Relaxed structures: Na3TeO3F3

Hydrostatic pressure was applied to Na3TeO3F3. The atoms and the lattice relaxed at each pressure.

Na3TeO3F3 (R3), relaxed in HSE06 (doubtful: two programs disagree under PBEsol):
{"group": "R3", "cell": {"a": 5.685, "c": 14.589}, "sites": [["F", "9b", 0.0966, 0.6979, 0.3234], ["Na", "3a", 0, 0, 0.0357], ["Na", "3a", 0, 0, 0.2401], ["Na", "3a", 0, 0, 0.5184], ["O", "9b", 0.0226, 0.4, 0.4721], ["Te", "3a", 0, 0, 0.7536]]}

Na3TeO3F3 (R3), at 3 GPa, relaxed in HSE06 (doubtful: two programs disagree under PBEsol):
{"group": "R3", "cell": {"a": 5.606, "c": 14.149}, "sites": [["F", "9b", 0.0941, 0.6985, 0.322], ["Na", "3a", 0, 0, 0.0323], ["Na", "3a", 0, 0, 0.2419], ["Na", "3a", 0, 0, 0.5178], ["O", "9b", 0.0187, 0.3972, 0.4741], ["Te", "3a", 0, 0, 0.7546]]}

Na3TeO3F3 (R3), at 3 GPa, relaxed in PBEsol (doubtful: two programs disagree under PBEsol):
{"group": "R3", "cell": {"a": 5.61, "c": 14.081}, "sites": [["F", "9b", 0.0316, 0.7578, 0.346], ["Na", "3a", 0, 0, 0.482], ["Na", "3a", 0, 0, 0.7568], ["Na", "3a", 0, 0, 0.9692], ["O", "9b", 0.0618, 0.3481, 0.8583], ["Te", "3a", 0, 0, 0.2447]]}

Na3TeO3F3 (R3), at 3 GPa, relaxed in r2SCAN (doubtful: two programs disagree under PBEsol):
{"group": "R3", "cell": {"a": 5.588, "c": 13.987}, "sites": [["F", "9b", 0.0318, 0.7587, 0.346], ["Na", "3a", 0, 0, 0.4812], ["Na", "3a", 0, 0, 0.7569], ["Na", "3a", 0, 0, 0.9696], ["O", "9b", 0.062, 0.3489, 0.8583], ["Te", "3a", 0, 0, 0.2448]]}

Na3TeO3F3 (R3), at 6 GPa, relaxed in HSE06 (doubtful: two programs disagree under PBEsol):
{"group": "R3", "cell": {"a": 5.546, "c": 13.81}, "sites": [["F", "9b", 0.0921, 0.6985, 0.3208], ["Na", "3a", 0, 0, 0.0298], ["Na", "3a", 0, 0, 0.2434], ["Na", "3a", 0, 0, 0.5169], ["O", "9b", 0.0157, 0.3952, 0.4756], ["Te", "3a", 0, 0, 0.7553]]}

Na3TeO3F3 (R3), at 6 GPa, relaxed in PBEsol (doubtful: two programs disagree under PBEsol):
{"group": "R3", "cell": {"a": 5.554, "c": 13.716}, "sites": [["F", "9b", 0.0893, 0.6979, 0.3195], ["Na", "3a", 0, 0, 0.0283], ["Na", "3a", 0, 0, 0.245], ["Na", "3a", 0, 0, 0.5166], ["O", "9b", 0.0119, 0.3933, 0.4767], ["Te", "3a", 0, 0, 0.7561]]}

Na3TeO3F3 (R3), at 6 GPa, relaxed in r2SCAN (doubtful: two programs disagree under PBEsol):
{"group": "R3", "cell": {"a": 5.537, "c": 13.652}, "sites": [["F", "9b", 0.0902, 0.6983, 0.3196], ["Na", "3a", 0, 0, 0.028], ["Na", "3a", 0, 0, 0.2447], ["Na", "3a", 0, 0, 0.5173], ["O", "9b", 0.013, 0.3938, 0.4766], ["Te", "3a", 0, 0, 0.7559]]}

Na3TeO3F3 (R3), at 12 GPa, relaxed in HSE06 (doubtful: two programs disagree under PBEsol):
{"group": "R3", "cell": {"a": 5.467, "c": 13.246}, "sites": [["F", "9b", 0.0892, 0.6976, 0.3191], ["Na", "3a", 0, 0, 0.0261], ["Na", "3a", 0, 0, 0.2464], ["Na", "3a", 0, 0, 0.5139], ["O", "9b", 0.0117, 0.3929, 0.4782], ["Te", "3a", 0, 0, 0.7564]]}

Na3TeO3F3 (R3), at 12 GPa, relaxed in PBEsol (doubtful: two programs disagree under PBEsol):
{"group": "R3", "cell": {"a": 5.478, "c": 13.125}, "sites": [["F", "9b", 0.0862, 0.6962, 0.3177], ["Na", "3a", 0, 0, 0.0248], ["Na", "3a", 0, 0, 0.2483], ["Na", "3a", 0, 0, 0.5129], ["O", "9b", 0.0079, 0.3911, 0.4794], ["Te", "3a", 0, 0, 0.7573]]}

Na3TeO3F3 (R3), at 12 GPa, relaxed in r2SCAN (doubtful: two programs disagree under PBEsol):
{"group": "R3", "cell": {"a": 5.464, "c": 13.106}, "sites": [["F", "9b", 0.0874, 0.6969, 0.318], ["Na", "3a", 0, 0, 0.0247], ["Na", "3a", 0, 0, 0.2478], ["Na", "3a", 0, 0, 0.5138], ["O", "9b", 0.0093, 0.3918, 0.4791], ["Te", "3a", 0, 0, 0.757]]}
